Relaxed surfaces of ThCoP (I41md)

Miller indices refer to the conventional cell with roughly a = 4.0 Å, c = 13.7 Å. A slab's termination, or an adsorbate's site, needn't be the most stable one. Unless it was free, the lattice is the bulk crystal's, which may come from another functional.

A (112) slab (6 Co, 6 P and 6 Th atoms), relaxed in RPBE with the first 10 atoms held:
18
Lattice="5.674 0 0 0 7.4358 0 0 0 21.7556" pbc="T T F"
Co 4.188 1.812 6.994
Co 0.068 5.529 6.994
Th 1.359 0.518 7.159
Th 2.896 4.236 7.159
P 0.162 3.278 7.274
P 4.093 6.995 7.274
Co 1.418 2.692 9.182
Co 2.837 6.41 9.182
Th 4.255 1.544 9.656
Th 0 5.261 9.656
P 1.388 0.523 10.095
P 2.867 4.241 10.095
Co 0.043 0.071 11.909
Co 4.213 3.789 11.909
Th 1.375 2.619 12.2
Th 2.881 6.337 12.2
P 4.155 1.593 12.604
P 0.101 5.311 12.604

A (112) slab with C added as an adsorbate (1 C, 6 Co, 6 P and 6 Th atoms), relaxed in RPBE with the first 10 atoms held:
19
Lattice="5.674 0 0 0 7.4358 0 0 0 21.7556" pbc="T T F"
P 4.161 1.598 6.657
P 0.094 5.316 6.657
Th 1.378 2.621 7.062
Th 2.878 6.339 7.062
Co 0.053 0.079 7.365
Co 4.202 3.797 7.365
P 1.418 0.533 9.182
P 2.837 4.251 9.182
Th 4.255 1.544 9.599
Th 0 5.261 9.599
Co 1.416 2.661 9.981
Co 2.872 6.41 10.022
P 0.026 3.118 11.749
P 4.244 6.913 11.806
Th 1.407 0.514 12.243
Th 2.759 4.189 12.17
Co 5.654 5.261 12.322
Co 4.296 1.579 12.535
C 2.843 2.065 13.321
